Relaxed structures from a DFT study of these cases:
- the reaction [C2H3O2]* + Ru(chd)(CO)3 → [C2H3O2]Ru(chd)(CO)2* + CO (Ru(chd)(CO)3 = tricarbonyl(1,3-cyclohexadiene)ruthenium) at a full inhibitor layer of acetic acid (bound by AcOH + OH* → C2H3O2* + H2O; 3.4 per nm²), less one molecule per cell, on amorphous SiO2 with 4.1 OH per nm²
- the reaction O-H* + Ru(chd)(CO)3 → O-Ru(CO)3(chd·H)* (Ru(chd)(CO)3 = tricarbonyl(1,3-cyclohexadiene)ruthenium) at a full inhibitor layer of acetic acid (bound by AcOH + OH* → C2H3O2* + H2O; 3.4 per nm²), less one molecule per cell, on amorphous SiO2 with 4.1 OH per nm²
- tricarbonyl(1,3-cyclohexadiene)ruthenium adsorbed on a full inhibitor layer of acetic acid (bound by AcOH + OH* → C2H3O2* + H2O; 3.4 per nm²), less one molecule per cell, on amorphous SiO2 with 4.1 OH per nm²
- the reaction Ru(chd)(CO)3 → Ru(chd)(CO)2* + CO (Ru(chd)(CO)3 = tricarbonyl(1,3-cyclohexadiene)ruthenium) at a full inhibitor layer of acetic acid (bound by AcOH + OH* → C2H3O2* + H2O; 3.4 per nm²), less one molecule per cell, on amorphous SiO2 with 4.1 OH per nm²
- the reaction O-H* + Ru(chd)(CO)3 → O-Ru(CO)3(chd·H)* (Ru(chd)(CO)3 = tricarbonyl(1,3-cyclohexadiene)ruthenium) at a full inhibitor layer of acetic acid (bound by AcOH + OH* → C2H3O2* + H2O; 3.4 per nm²) on amorphous SiO2 with 4.1 OH per nm²
- the reaction Ru(chd)(CO)3 → Ru(chd)(CO)2* + CO (Ru(chd)(CO)3 = tricarbonyl(1,3-cyclohexadiene)ruthenium) at a full inhibitor layer of acetic acid (bound by AcOH + OH* → C2H3O2* + H2O; 3.4 per nm²) on amorphous SiO2 with 4.1 OH per nm²
- tricarbonyl(1,3-cyclohexadiene)ruthenium adsorbed on a full inhibitor layer of acetic acid (bound by AcOH + OH* → C2H3O2* + H2O; 3.4 per nm²) on amorphous SiO2 with 4.1 OH per nm²
- the reaction [C2H3O2]* + Ru(chd)(CO)3 → [C2H3O2]Ru(chd)(CO)2* + CO (Ru(chd)(CO)3 = tricarbonyl(1,3-cyclohexadiene)ruthenium) at a full inhibitor layer of acetic acid (bound by AcOH + OH* → C2H3O2* + H2O; 3.4 per nm²) on amorphous SiO2 with 4.1 OH per nm²

They can include metastable forms and reference structures, such as a clean host or a free molecule. Learned potentials proposed many of the starting structures, and made any amorphous part.

A slab (C19H30O68RuSi29), relaxed in r2SCAN+rVV10 with the first 34 atoms held:
147
Lattice="12.0481 0 0 -0.1842 12.0409 0 0 0 30" pbc="T T F"
H 6.495 8.504 6
H 1.397 2.37 6.221
H 5.891 4.253 6.189
H 11.44 11.547 6.236
O 0.269 11.591 6.618
O 0.771 2.226 6.933
O 8.161 3.645 7.092
H 10.633 4.226 7.212
Si 6.606 3.958 7.436
Si 6.571 8.685 7.449
Si 0.771 0.764 7.654
O 7.192 10.182 7.744
H 2.94 4.14 7.884
Si 9.444 3.98 8.027
O 5.941 2.668 8.148
O 7.549 7.546 8.092
O 5.076 8.57 8.086
O 2.237 0.405 8.21
O 6.488 5.182 8.481
O 9.145 0.083 8.704
O 11.695 0.874 8.784
O 9.067 5.368 8.81
O 3.884 10.753 8.875
O 9.703 2.679 8.951
Si 7.654 6.183 8.968
Si 7.948 10.878 9.001
Si 3.326 0.06 9.346
Si 10.2 1.178 9.301
Si 4.285 9.267 9.312
O 8.806 9.659 9.647
O 2.968 8.441 9.835
O 6.863 11.426 10.101
O 5.329 9.28 10.562
O 2.308 11.819 10.685
Si 3.004 4.301 9.329
O 2.999 5.895 9.474
O 4.47 1.165 9.662
Si 5.353 2.521 9.656
O 4.374 3.75 9.987
O 1.796 3.581 10.136
O 7.311 6.461 10.519
Si 2.844 7.025 10.588
O 6.54 2.643 10.764
O 10.346 1.11 10.907
Si 9.21 9.477 11.212
O 1.415 6.787 11.317
O 10.696 10.009 11.47
O 11.743 3.294 11.568
O 4.138 7.036 11.585
Si 1.316 3.322 11.666
O 9.015 7.965 11.736
Si 7.115 11.483 11.71
O 9.045 3.182 11.761
Si 10.463 2.382 11.919
Si 4.978 8.401 11.918
Si 7.601 2.462 11.967
Si 7.674 7.082 11.96
Si 2.006 0.293 12.135
O 7.913 0.881 12.067
O 8.196 10.37 12.087
O 1.964 1.924 12.21
O 0.325 11.816 12.374
O 6.413 7.958 12.523
O 1.76 4.574 12.62
O 5.889 11.256 12.746
Si 1.223 6.108 12.794
Si 11.412 10.602 12.795
O 4.003 9.257 12.876
O 7.976 5.924 13.034
O 2.77 11.63 13.247
O 0.213 9.347 13.343
O 10.74 1.842 13.413
O 7.052 2.855 13.448
O 11.757 6.062 13.401
O 1.957 7.23 13.726
O 10.295 11.258 13.8
Si 3.36 10.291 13.949
H 5.598 4.888 14.058
Si 10.239 0.699 14.421
Si 1.139 8.502 14.369
Si 5.908 11.362 14.384
Si 8.542 5.732 14.534
H 4.998 6.484 14.476
O 9.163 4.25 14.644
O 6.14 0.86 14.809
O 8.709 1.07 14.793
Si 7.338 1.932 14.763
O 9.705 6.831 14.85
C 5.184 5.483 14.874
Si 11.284 6.52 14.899
O 2.285 9.513 14.872
O 7.177 10.459 14.932
O 4.545 10.734 14.945
H 4.248 5.054 15.224
O 0.091 7.809 15.402
H 9.374 3.925 15.548
O 1.569 4.944 15.556
O 7.403 6.044 15.663
H 9.473 9.602 15.726
O 11.048 0.829 15.846
O 11.463 5.32 16.031
C 6.158 5.583 16.002
O 0.034 10.979 16
O 7.165 2.811 16.128
C 0.599 4.699 16.234
C 7.61 10.518 16.226
H 4.509 8.709 16.3
H 8.292 8.531 16.446
C 8.703 9.543 16.496
C 11.559 11.918 16.536
H 2.763 6.87 16.558
O 7.127 11.284 17.023
H 11.794 2.989 17.13
O 9.143 3.186 17.11
C 7.968 2.911 17.216
O 5.922 5.348 17.154
C 0.534 3.712 17.347
C 4.337 8.22 17.251
C 3.352 7.218 17.398
H 1.495 3.221 17.466
H 9.126 9.712 17.482
O 2.8 11.836 17.459
C 2.768 10.762 17.864
C 11.782 0.176 18
H 0.562 0.862 18.186
H 10.862 0.66 18.324
H 0.243 4.221 18.268
O 11.771 8.621 18.33
C 0.861 8.777 18.368
H 5.59 9.532 18.397
H 6.856 1.647 18.476
C 7.241 2.67 18.486
H 6.385 3.345 18.526
C 4.96 8.65 18.465
Ru 2.749 8.979 18.565
H 11.785 11.304 18.557
C 3.122 6.797 18.751
H 2.263 6.15 18.91
H 6.32 7.163 19.163
H 7.898 2.826 19.335
H 4.717 5.551 19.427
C 5.378 7.618 19.491
C 4.302 6.537 19.663
H 5.582 8.117 20.44
C 2.783 9.367 20.429
H 3.954 6.499 20.697
O 2.868 9.552 21.558

A slab (C19H30O68RuSi29), relaxed in r2SCAN+rVV10 with the first 34 atoms held:
147
Lattice="12.0481 0 0 -0.1842 12.0409 0 0 0 30" pbc="T T F"
H 6.495 8.504 6
H 1.397 2.37 6.221
H 5.891 4.253 6.189
H 11.44 11.547 6.236
O 0.269 11.591 6.618
O 0.771 2.226 6.933
O 8.161 3.645 7.092
H 10.633 4.226 7.212
Si 6.606 3.958 7.436
Si 6.571 8.685 7.449
Si 0.771 0.764 7.654
O 7.192 10.182 7.744
H 2.94 4.14 7.884
Si 9.444 3.98 8.027
O 5.941 2.668 8.148
O 7.549 7.546 8.092
O 5.076 8.57 8.086
O 2.237 0.405 8.21
O 6.488 5.182 8.481
O 9.145 0.083 8.704
O 11.695 0.874 8.784
O 9.067 5.368 8.81
O 3.884 10.753 8.875
O 9.703 2.679 8.951
Si 7.654 6.183 8.968
Si 7.948 10.878 9.001
Si 3.326 0.06 9.346
Si 10.2 1.178 9.301
Si 4.285 9.267 9.312
O 8.806 9.659 9.647
O 2.968 8.441 9.835
O 6.863 11.426 10.101
O 5.329 9.28 10.562
O 2.308 11.819 10.685
Si 3.002 4.299 9.33
O 2.999 5.893 9.476
O 4.473 1.164 9.661
Si 5.353 2.521 9.657
O 4.372 3.748 9.988
O 1.793 3.582 10.138
O 7.306 6.465 10.516
Si 2.844 7.026 10.588
O 6.541 2.651 10.764
O 10.34 1.103 10.907
Si 9.205 9.481 11.214
O 1.413 6.785 11.316
O 10.688 10.013 11.482
O 11.745 3.281 11.577
O 4.137 7.039 11.586
Si 1.318 3.314 11.668
O 9.014 7.969 11.735
Si 7.108 11.483 11.711
O 9.05 3.175 11.768
Si 10.466 2.368 11.927
Si 4.977 8.404 11.923
Si 7.602 2.463 11.967
Si 7.675 7.082 11.954
Si 2.004 0.293 12.134
O 7.905 0.881 12.064
O 8.195 10.375 12.093
O 1.975 1.924 12.212
O 0.314 11.824 12.323
O 6.414 7.954 12.524
O 1.755 4.57 12.623
O 5.882 11.256 12.747
Si 1.218 6.102 12.79
Si 11.428 10.613 12.787
O 4.008 9.246 12.899
O 7.994 5.914 13.012
O 2.768 11.61 13.228
O 0.24 9.36 13.33
O 10.743 1.817 13.418
O 7.057 2.856 13.449
O 11.751 6.071 13.399
O 1.959 7.219 13.724
H 5.67 4.878 13.859
O 10.353 11.24 13.858
Si 3.351 10.29 13.96
H 4.994 6.434 14.309
Si 10.233 0.69 14.439
Si 1.148 8.492 14.352
Si 5.89 11.368 14.385
Si 8.545 5.708 14.515
O 9.197 4.24 14.619
C 5.198 5.425 14.676
O 6.125 0.868 14.806
O 8.693 1.043 14.768
Si 7.336 1.924 14.76
Si 11.275 6.527 14.896
O 9.691 6.819 14.862
O 2.269 9.514 14.885
O 7.151 10.456 14.938
H 4.261 4.95 14.959
O 4.526 10.753 14.955
O 0.942 0.09 15.43
O 0.069 7.837 15.385
H 9.391 3.908 15.527
O 1.591 4.972 15.554
O 7.369 5.98 15.618
H 9.415 9.534 15.764
O 10.925 0.809 15.934
C 6.102 5.51 15.863
O 11.487 5.35 16.044
O 7.188 2.799 16.129
C 7.583 10.511 16.232
C 0.121 0.386 16.263
C 0.636 4.757 16.263
H 8.184 8.488 16.431
H 3.297 6.588 16.494
H 5.312 8.153 16.537
C 8.625 9.484 16.515
O 5.786 5.26 16.991
O 7.142 11.31 17.019
O 9.171 3.222 17.079
C 3.296 7.504 17.072
C 4.41 8.372 17.101
C 7.999 2.938 17.205
H 1.11 9.532 17.325
H 2.954 10.91 17.259
H 11.745 3.261 17.433
C 0.61 3.855 17.447
H 1.504 3.237 17.467
H 9.021 9.623 17.517
C 0.306 0.308 17.743
H 1.363 0.315 17.992
C 2.243 7.843 17.987
C 4.311 9.458 18.031
H 1.449 7.109 18.093
C 1.805 9.284 18.137
C 3.013 10.231 18.119
H 11.741 11.403 18.083
H 11.816 1.106 18.248
H 5.209 10.049 18.176
H 0.576 4.466 18.352
H 6.937 1.693 18.52
C 7.288 2.727 18.488
H 6.409 3.373 18.511
H 3.03 10.855 19.015
Ru 4.141 7.512 19.094
H 1.244 9.387 19.069
H 7.947 2.934 19.326
C 3.845 5.647 19.389
O 3.646 4.525 19.521
C 6.014 7.373 19.452
O 7.147 7.318 19.622
C 3.543 8.225 20.758
O 3.137 8.712 21.713

A slab (C19H30O68RuSi29), relaxed in r2SCAN+rVV10 with the first 34 atoms held:
147
Lattice="12.0481 0 0 -0.1842 12.0409 0 0 0 30" pbc="T T F"
H 6.495 8.504 6
H 1.397 2.37 6.221
H 5.891 4.253 6.189
H 11.44 11.547 6.236
O 0.269 11.591 6.618
O 0.771 2.226 6.933
O 8.161 3.645 7.092
H 10.633 4.226 7.212
Si 6.606 3.958 7.436
Si 6.571 8.685 7.449
Si 0.771 0.764 7.654
O 7.192 10.182 7.744
H 2.94 4.14 7.884
Si 9.444 3.98 8.027
O 5.941 2.668 8.148
O 7.549 7.546 8.092
O 5.076 8.57 8.086
O 2.237 0.405 8.21
O 6.488 5.182 8.481
O 9.145 0.083 8.704
O 11.695 0.874 8.784
O 9.067 5.368 8.81
O 3.884 10.753 8.875
O 9.703 2.679 8.951
Si 7.654 6.183 8.968
Si 7.948 10.878 9.001
Si 3.326 0.06 9.346
Si 10.2 1.178 9.301
Si 4.285 9.267 9.312
O 8.806 9.659 9.647
O 2.968 8.441 9.835
O 6.863 11.426 10.101
O 5.329 9.28 10.562
O 2.308 11.819 10.685
Si 3.001 4.299 9.33
O 2.996 5.893 9.477
O 4.472 1.164 9.661
Si 5.353 2.521 9.657
O 4.373 3.749 9.988
O 1.793 3.581 10.139
O 7.305 6.465 10.516
Si 2.843 7.026 10.589
O 6.541 2.65 10.765
O 10.34 1.103 10.907
Si 9.205 9.481 11.215
O 1.413 6.787 11.319
O 10.688 10.013 11.483
O 11.745 3.28 11.576
O 4.137 7.039 11.586
Si 1.317 3.313 11.668
O 9.014 7.969 11.734
Si 7.108 11.482 11.711
O 9.05 3.175 11.768
Si 10.465 2.368 11.926
Si 4.977 8.404 11.923
Si 7.602 2.463 11.967
Si 7.675 7.082 11.954
Si 2.004 0.292 12.134
O 7.905 0.881 12.065
O 8.195 10.375 12.093
O 1.976 1.924 12.212
O 0.314 11.824 12.321
O 6.414 7.954 12.523
O 1.753 4.57 12.623
O 5.881 11.255 12.746
Si 1.216 6.102 12.792
Si 11.428 10.614 12.788
O 4.008 9.244 12.901
O 7.994 5.913 13.01
O 2.767 11.608 13.227
O 0.242 9.362 13.329
O 10.742 1.819 13.418
O 7.058 2.856 13.449
O 11.749 6.072 13.4
O 1.957 7.217 13.728
H 5.668 4.881 13.853
O 10.353 11.241 13.859
Si 3.351 10.289 13.96
H 4.994 6.438 14.301
Si 10.234 0.691 14.441
Si 1.148 8.493 14.353
Si 5.89 11.368 14.384
Si 8.542 5.711 14.515
O 9.193 4.244 14.625
C 5.195 5.428 14.669
O 6.126 0.868 14.804
O 8.694 1.044 14.771
Si 7.336 1.924 14.76
H 4.257 4.955 14.95
Si 11.271 6.532 14.896
O 9.687 6.825 14.858
O 2.27 9.513 14.887
O 7.151 10.456 14.938
O 4.526 10.753 14.956
O 0.943 0.097 15.415
O 0.066 7.84 15.385
H 9.383 3.916 15.536
O 1.578 4.965 15.553
O 7.363 5.987 15.614
H 9.414 9.532 15.763
O 10.929 0.813 15.934
C 6.098 5.51 15.857
O 11.478 5.359 16.048
O 7.183 2.8 16.128
C 7.584 10.512 16.231
C 0.129 0.393 16.254
C 0.626 4.765 16.27
H 8.182 8.489 16.433
H 3.287 6.564 16.52
H 5.294 8.144 16.515
C 8.625 9.485 16.515
O 5.784 5.25 16.984
O 7.142 11.311 17.018
O 9.157 3.235 17.089
C 3.292 7.484 17.092
C 4.402 8.359 17.093
C 7.986 2.945 17.208
H 2.939 10.894 17.239
H 1.106 9.505 17.336
H 1.493 3.261 17.496
H 11.733 3.294 17.472
C 0.602 3.883 17.47
H 9.022 9.624 17.516
C 0.327 0.317 17.733
H 1.386 0.318 17.972
C 2.251 7.831 18.018
C 4.31 9.457 18.012
H 1.462 7.095 18.146
C 1.807 9.272 18.147
H 5.208 10.054 18.138
C 3.01 10.225 18.105
H 11.757 11.417 18.08
H 11.847 1.121 18.241
H 0.577 4.511 18.364
H 6.929 1.694 18.521
C 7.267 2.733 18.487
H 6.381 3.369 18.499
H 3.034 10.858 18.995
Ru 4.17 7.521 19.097
H 1.251 9.389 19.081
H 7.916 2.952 19.329
C 3.888 5.657 19.42
C 6.052 7.392 19.41
O 7.19 7.357 19.545
O 3.685 4.537 19.57
C 3.6 8.261 20.762
O 3.214 8.764 21.717

A slab (C19H30O68RuSi29), relaxed in r2SCAN+rVV10 with the first 34 atoms held:
147
Lattice="12.0481 0 0 -0.1842 12.0409 0 0 0 30" pbc="T T F"
H 6.495 8.504 6
H 1.397 2.37 6.221
H 5.891 4.253 6.189
H 11.44 11.547 6.235
O 0.269 11.591 6.618
O 0.771 2.226 6.933
O 8.161 3.645 7.092
H 10.633 4.226 7.212
Si 6.606 3.958 7.436
Si 6.571 8.685 7.449
Si 0.771 0.764 7.654
O 7.192 10.182 7.744
H 2.94 4.14 7.884
Si 9.444 3.98 8.027
O 5.941 2.668 8.148
O 7.549 7.546 8.092
O 5.076 8.57 8.086
O 2.237 0.405 8.21
O 6.488 5.182 8.481
O 9.145 0.083 8.704
O 11.695 0.874 8.784
O 9.067 5.368 8.81
O 3.884 10.753 8.875
O 9.703 2.679 8.951
Si 7.654 6.183 8.968
Si 7.948 10.878 9.001
Si 3.326 0.06 9.346
Si 10.2 1.178 9.301
Si 4.285 9.267 9.312
O 8.806 9.659 9.647
O 2.968 8.441 9.835
O 6.863 11.426 10.101
O 5.329 9.28 10.562
O 2.308 11.819 10.685
Si 3.005 4.302 9.33
O 3.002 5.896 9.478
O 4.472 1.165 9.66
Si 5.354 2.521 9.657
O 4.374 3.75 9.987
O 1.795 3.593 10.144
O 7.291 6.467 10.512
Si 2.843 7.027 10.59
O 6.541 2.651 10.765
O 10.335 1.101 10.906
Si 9.2 9.47 11.218
O 1.414 6.788 11.322
O 10.691 9.973 11.503
O 11.742 3.284 11.565
O 4.131 7.044 11.594
Si 1.313 3.318 11.669
O 8.995 7.959 11.737
Si 7.111 11.483 11.709
O 9.053 3.177 11.76
Si 10.466 2.369 11.921
Si 4.968 8.412 11.926
Si 7.606 2.465 11.964
Si 7.652 7.077 11.955
Si 1.981 0.296 12.123
O 7.904 0.882 12.065
O 8.201 10.38 12.092
O 1.97 1.926 12.207
O 0.28 11.852 12.27
O 6.402 7.963 12.529
O 1.741 4.571 12.637
O 5.879 11.249 12.736
Si 1.205 6.104 12.792
Si 11.438 10.626 12.779
O 3.988 9.248 12.905
O 7.941 5.898 13.009
O 2.707 11.587 13.232
O 0.334 9.424 13.309
O 10.752 1.821 13.41
O 11.732 6.083 13.381
O 7.076 2.86 13.45
O 1.946 7.213 13.742
H 5.666 4.745 13.948
O 10.37 11.24 13.861
Si 3.344 10.299 13.964
H 5.11 6.378 14.268
Si 10.257 0.694 14.44
Si 1.145 8.499 14.354
Si 5.896 11.371 14.374
Si 8.517 5.712 14.506
O 9.208 4.261 14.615
C 5.221 5.386 14.71
O 6.149 0.868 14.789
O 8.716 1.04 14.77
Si 7.359 1.921 14.755
O 3.593 2.401 14.802
O 9.643 6.86 14.795
Si 11.221 6.564 14.858
O 2.301 9.481 14.94
O 7.139 10.443 14.931
O 4.514 10.796 14.937
H 4.249 4.997 14.999
O 0.009 7.879 15.335
O 0.958 0.107 15.362
H 9.389 3.933 15.527
O 1.515 5.002 15.635
O 7.375 5.965 15.645
C 3.103 2.322 15.813
H 9.409 9.53 15.752
O 10.97 0.858 15.92
C 6.117 5.476 15.903
O 11.405 5.429 16.047
O 7.209 2.796 16.12
H 3.365 6.701 16.058
H 5.172 8.441 16.084
C 0.2 0.512 16.211
C 7.591 10.526 16.222
C 0.549 4.869 16.35
H 8.174 8.506 16.448
C 8.627 9.498 16.512
O 5.819 5.202 17.03
C 3.632 7.234 16.963
C 4.645 8.235 17.014
O 7.166 11.349 16.99
O 9.174 3.24 17.091
C 8.013 2.912 17.205
Ru 2.64 9.146 17.376
H 9.045 9.653 17.503
H 11.699 3.413 17.583
C 0.489 4.109 17.628
C 0.524 0.677 17.657
H 1.529 1.081 17.757
H 1.428 3.598 17.812
C 3.289 10.881 17.759
C 0.849 9.331 17.884
H 1.984 6.429 18.145
C 2.817 7.117 18.104
H 0.339 11.73 18.116
O 3.752 11.871 18.128
H 11.836 1.292 18.164
H 6.219 7.585 18.312
C 5.466 8.382 18.282
H 6.001 9.332 18.259
O 11.802 9.362 18.258
H 6.939 1.596 18.442
H 0.262 4.802 18.441
C 7.304 2.626 18.474
H 6.432 3.28 18.532
C 3.119 8.092 19.136
H 7.964 2.779 19.322
C 4.565 8.309 19.527
H 2.414 8.151 19.961
H 4.637 9.233 20.106
H 4.883 7.498 20.194

A slab (C18H30O67RuSi29), relaxed in r2SCAN+rVV10 with the first 34 atoms held:
145
Lattice="12.0481 0 0 -0.1842 12.0409 0 0 0 30" pbc="T T F"
H 6.495 8.504 6
H 1.397 2.37 6.221
H 5.891 4.253 6.189
H 11.44 11.547 6.235
O 0.269 11.591 6.618
O 0.771 2.226 6.933
O 8.161 3.645 7.092
H 10.633 4.226 7.212
Si 6.606 3.958 7.436
Si 6.571 8.685 7.449
Si 0.771 0.764 7.654
O 7.192 10.182 7.744
H 2.94 4.14 7.884
Si 9.444 3.98 8.027
O 5.941 2.668 8.148
O 7.549 7.546 8.092
O 5.076 8.57 8.086
O 2.237 0.405 8.21
O 6.488 5.182 8.481
O 9.145 0.083 8.704
O 11.695 0.874 8.784
O 9.067 5.368 8.81
O 3.884 10.753 8.875
O 9.703 2.679 8.951
Si 7.654 6.183 8.968
Si 7.948 10.878 9.001
Si 3.326 0.06 9.346
Si 10.2 1.178 9.301
Si 4.285 9.267 9.312
O 8.806 9.659 9.647
O 2.968 8.441 9.835
O 6.863 11.426 10.101
O 5.329 9.28 10.562
O 2.308 11.819 10.685
Si 3.005 4.301 9.33
O 2.999 5.895 9.479
O 4.472 1.165 9.661
Si 5.354 2.521 9.657
O 4.376 3.751 9.987
O 1.798 3.588 10.145
O 7.29 6.467 10.512
Si 2.842 7.027 10.59
O 6.542 2.649 10.765
O 10.336 1.1 10.905
Si 9.199 9.47 11.218
O 1.413 6.791 11.321
O 10.69 9.974 11.501
O 11.747 3.278 11.568
O 4.129 7.044 11.594
Si 1.318 3.317 11.672
O 8.993 7.959 11.737
Si 7.111 11.484 11.709
O 9.056 3.178 11.755
Si 10.467 2.368 11.92
Si 4.967 8.411 11.927
Si 7.61 2.464 11.962
Si 7.65 7.077 11.955
Si 1.984 0.297 12.125
O 7.909 0.882 12.063
O 8.198 10.377 12.092
O 1.98 1.928 12.215
O 0.28 11.856 12.268
O 6.4 7.961 12.53
O 1.743 4.574 12.634
O 5.878 11.257 12.736
Si 1.205 6.106 12.791
Si 11.439 10.628 12.775
O 3.989 9.248 12.905
O 7.937 5.898 13.01
O 2.71 11.585 13.23
O 0.337 9.429 13.304
O 10.743 1.821 13.411
O 7.084 2.859 13.449
O 11.731 6.085 13.379
O 1.946 7.215 13.741
O 10.366 11.239 13.856
H 5.707 4.673 14.019
Si 3.346 10.298 13.964
H 5.008 6.245 14.35
Si 10.252 0.691 14.439
Si 1.145 8.502 14.351
Si 5.892 11.381 14.374
Si 8.514 5.722 14.508
O 9.201 4.27 14.622
O 6.135 0.882 14.785
O 8.71 1.033 14.773
Si 7.358 1.921 14.756
C 5.228 5.271 14.794
O 9.642 6.869 14.788
Si 11.219 6.57 14.854
O 2.301 9.482 14.941
O 7.139 10.46 14.931
O 4.516 10.793 14.938
H 4.304 4.797 15.119
O 0.953 0.103 15.328
O 0.007 7.885 15.331
H 9.387 3.943 15.533
O 1.51 5.001 15.634
O 7.375 5.992 15.646
H 9.411 9.542 15.752
O 10.972 0.853 15.917
O 11.401 5.438 16.045
C 6.148 5.457 15.958
H 3.369 6.685 16.046
O 7.218 2.797 16.122
H 5.174 8.427 16.061
C 0.208 0.51 16.186
C 7.593 10.54 16.221
C 0.543 4.875 16.347
H 8.171 8.517 16.44
C 8.627 9.508 16.51
C 3.641 7.219 16.95
C 4.654 8.221 16.994
O 7.171 11.364 16.99
O 9.185 3.236 17.093
O 5.891 5.223 17.103
C 8.025 2.9 17.206
Ru 2.651 9.133 17.37
H 9.042 9.658 17.502
C 0.552 0.674 17.628
H 11.689 3.422 17.582
C 0.479 4.117 17.627
H 1.583 1.004 17.725
H 1.418 3.607 17.817
C 3.303 10.865 17.755
C 0.865 9.325 17.89
H 11.911 1.344 18.131
H 1.999 6.413 18.139
C 2.832 7.102 18.095
H 0.293 11.736 18.102
O 3.765 11.854 18.127
H 6.004 9.332 18.232
H 6.244 7.588 18.28
C 5.481 8.374 18.257
O 11.819 9.364 18.271
H 6.964 1.561 18.429
H 0.252 4.811 18.44
C 7.323 2.592 18.474
H 6.449 3.241 18.546
C 3.141 8.074 19.127
H 7.986 2.736 19.321
C 4.59 8.288 19.508
H 2.441 8.132 19.957
H 4.668 9.205 20.097
H 4.913 7.469 20.162

A slab (C10H22O65Si29), relaxed in r2SCAN+rVV10 with the first 34 atoms held:
126
Lattice="12.0481 0 0 -0.1842 12.0409 0 0 0 27.5" pbc="T T F"
H 6.495 8.504 6
H 1.397 2.37 6.221
H 5.891 4.253 6.189
H 11.44 11.547 6.235
O 0.269 11.591 6.618
O 0.771 2.226 6.933
O 8.161 3.645 7.092
H 10.633 4.226 7.212
Si 6.606 3.958 7.436
Si 6.571 8.685 7.449
Si 0.771 0.764 7.654
O 7.192 10.182 7.743
H 2.94 4.14 7.884
Si 9.444 3.98 8.027
O 5.941 2.668 8.148
O 7.549 7.546 8.092
O 5.076 8.57 8.086
O 2.237 0.405 8.21
O 6.488 5.182 8.481
O 9.145 0.083 8.704
O 11.695 0.874 8.784
O 9.067 5.368 8.81
O 3.884 10.753 8.875
O 9.703 2.679 8.951
Si 7.654 6.183 8.968
Si 7.948 10.878 9
Si 3.326 0.06 9.347
Si 10.2 1.178 9.301
Si 4.285 9.267 9.312
O 8.806 9.659 9.647
O 2.968 8.441 9.835
O 6.863 11.426 10.101
O 5.329 9.28 10.562
O 2.308 11.819 10.685
Si 2.997 4.293 9.329
O 2.965 5.887 9.479
O 4.471 1.166 9.661
Si 5.357 2.522 9.664
O 4.369 3.75 9.984
O 1.786 3.572 10.137
O 7.301 6.457 10.515
Si 2.843 7.027 10.585
O 6.529 2.649 10.792
O 10.336 1.098 10.908
Si 9.212 9.478 11.208
O 1.408 6.812 11.326
O 10.705 9.989 11.469
O 11.736 3.265 11.588
O 4.14 7.026 11.571
Si 1.308 3.299 11.662
O 9.013 7.966 11.714
Si 7.114 11.476 11.711
O 9.041 3.173 11.787
Si 10.45 2.356 11.935
Si 7.671 7.085 11.946
Si 4.975 8.391 11.916
Si 7.591 2.457 12
Si 2.012 0.287 12.14
O 7.904 0.875 12.065
O 8.216 10.381 12.089
O 1.977 1.92 12.217
O 0.326 11.804 12.311
O 6.415 7.962 12.518
O 1.733 4.569 12.619
O 5.891 11.227 12.748
Si 1.205 6.106 12.778
Si 11.441 10.593 12.772
O 3.982 9.223 12.881
O 8.017 5.948 13.026
O 2.776 11.597 13.231
O 0.261 9.339 13.32
O 10.71 1.819 13.433
O 11.761 6.048 13.442
O 7.088 2.815 13.501
O 1.958 7.17 13.767
O 10.381 11.226 13.846
Si 3.361 10.271 13.952
Si 1.16 8.481 14.358
Si 5.913 11.315 14.389
Si 10.243 0.667 14.455
Si 8.426 5.991 14.583
O 6.134 0.811 14.83
O 8.702 0.99 14.808
Si 7.343 1.875 14.809
O 5.53 5.493 14.778
O 9.706 6.98 14.807
H 1.359 3.775 14.875
Si 11.254 6.566 14.915
O 2.28 9.502 14.895
O 7.199 10.423 14.915
O 4.546 10.693 14.949
O 8.844 4.499 15.007
O 1.031 0.703 15.184
C 5.939 6.418 15.432
O 0.1 7.839 15.411
O 7.26 6.737 15.486
H 4.671 3.145 15.67
H 9.51 9.815 15.783
O 10.969 0.73 15.934
C 1.379 4.164 15.896
H 8.917 4.285 15.945
H 1.893 5.127 15.879
H 5.336 8.375 16.046
C 0.259 0.649 16.113
O 11.363 5.418 16.061
H 4.059 7.128 16.122
O 7.321 2.707 16.204
C 7.525 10.46 16.246
C 5.116 7.331 16.276
C -0.025 4.281 16.398
H 1.923 3.449 16.508
H 8.492 8.62 16.559
C 8.755 9.68 16.556
C 4.985 3.045 16.712
C 6.405 3.489 16.843
H 4.893 1.993 16.985
O 6.842 11.055 17.039
O 11.464 3.458 17.067
H 4.357 3.669 17.342
H 5.382 7.165 17.322
C 0.629 0.481 17.547
O 6.79 4.436 17.472
H 9.127 9.965 17.536
H 1.709 0.425 17.649
H -0.016 11.611 17.935
H 0.222 1.32 18.112
